Relaxed surfaces of IrGaGe (F-43m)

Miller indices refer to the conventional cell with roughly a = 5.9 Å. A slab's termination, or an adsorbate's site, needn't be the most stable one. Unless it was free, the lattice is the bulk crystal's, which may come from another functional.

A (111) slab (3 Ga, 3 Ge and 3 Ir atoms), relaxed in RPBE with the first 3 atoms held:
9
Lattice="4.2466 0 0 -2.1233 3.6777 0 0 0 22.9884" pbc="T T F"
Ga 0 0 10.627
Ir 0 2.452 11.494
Ge 2.123 1.226 12.361
Ga 2.123 1.226 7.319
Ir 0 0 8.077
Ge 0 2.452 8.886
Ga 0 2.452 14.086
Ir 2.123 1.226 14.931
Ge 0 0 15.651

A (111) slab with CO added as an adsorbate (1 C, 9 Ga, 9 Ge, 9 Ir and 1 O atoms), relaxed in RPBE with the first 18 atoms held:
29
Lattice="0 7.3553 0 -6.3699 3.6777 0 0 0 22.9884" pbc="T T F"
Ge 0 0 6.087
Ge -2.123 3.678 6.087
Ge -4.247 7.355 6.087
Ir -2.123 1.226 6.808
Ir -4.247 4.904 6.808
Ir 0 4.904 6.808
Ga -4.247 2.452 7.653
Ga 0 2.452 7.653
Ga -2.123 6.129 7.653
Ge -2.123 1.226 9.377
Ge -4.247 4.904 9.377
Ge 0 4.904 9.377
Ir -4.247 2.452 10.244
Ir 0 2.452 10.244
Ir -2.123 6.129 10.244
Ga 0 0 11.111
Ga -2.123 3.678 11.111
Ga -4.247 7.355 11.111
Ge 0 2.359 12.861
Ge -4.327 2.498 12.861
Ge -2.043 6.176 12.861
Ir -2.123 3.678 13.61
Ir -4.247 7.355 13.61
Ir 0 0 14.189
Ga -2.212 1.277 14.386
Ga 0 4.802 14.387
Ga -4.158 4.954 14.386
C -6.369 3.679 16.066
O -6.369 3.679 17.235

A (111) slab with CO added as an adsorbate (1 C, 9 Ga, 9 Ge, 9 Ir and 1 O atoms), relaxed in RPBE with the first 18 atoms held:
29
Lattice="0 7.3553 0 -6.3699 3.6777 0 0 0 22.9884" pbc="T T F"
Ga -2.123 1.226 6.069
Ga -4.247 4.904 6.069
Ga 0 4.904 6.069
Ir 0 0 6.827
Ir -2.123 3.678 6.827
Ir -4.247 7.355 6.827
Ge -4.247 2.452 7.636
Ge 0 2.452 7.636
Ge -2.123 6.129 7.636
Ga 0 0 9.377
Ga -2.123 3.678 9.377
Ga -4.247 7.355 9.377
Ir -4.247 2.452 10.244
Ir 0 2.452 10.244
Ir -2.123 6.129 10.244
Ge -2.123 1.226 11.111
Ge -4.247 4.904 11.111
Ge 0 4.904 11.111
Ga 0 2.577 12.843
Ga -2.015 6.066 12.843
Ga -4.356 9.744 12.844
Ir -4.247 4.903 13.657
Ir -2.124 8.581 13.657
Ir -0.001 4.903 14.223
Ge 0 0.127 14.384
Ge -2.235 3.613 14.383
Ge -4.136 7.291 14.384
C 0 4.904 16.097
O 0 4.905 17.262

A (111) slab (9 Ga, 9 Ge and 9 Ir atoms), relaxed in RPBE with the first 18 atoms held:
27
Lattice="0 7.3553 0 -6.3699 3.6777 0 0 0 22.9884" pbc="T T F"
Ge 0 0 6.087
Ge -2.123 3.678 6.087
Ge -4.247 7.355 6.087
Ir -2.123 1.226 6.808
Ir -4.247 4.904 6.808
Ir 0 4.904 6.808
Ga -4.247 2.452 7.653
Ga 0 2.452 7.653
Ga -2.123 6.129 7.653
Ge -2.123 1.226 9.377
Ge -4.247 4.904 9.377
Ge 0 4.904 9.377
Ir -4.247 2.452 10.244
Ir 0 2.452 10.244
Ir -2.123 6.129 10.244
Ga 0 0 11.111
Ga -2.123 3.678 11.111
Ga -4.247 7.355 11.111
Ge -4.247 2.452 12.871
Ge 0 2.451 12.871
Ge -2.123 6.13 12.871
Ir 0 0 13.664
Ir -2.123 3.678 13.658
Ir -4.247 7.355 13.658
Ga -2.124 1.226 14.407
Ga -4.246 4.904 14.407
Ga 0 4.903 14.408
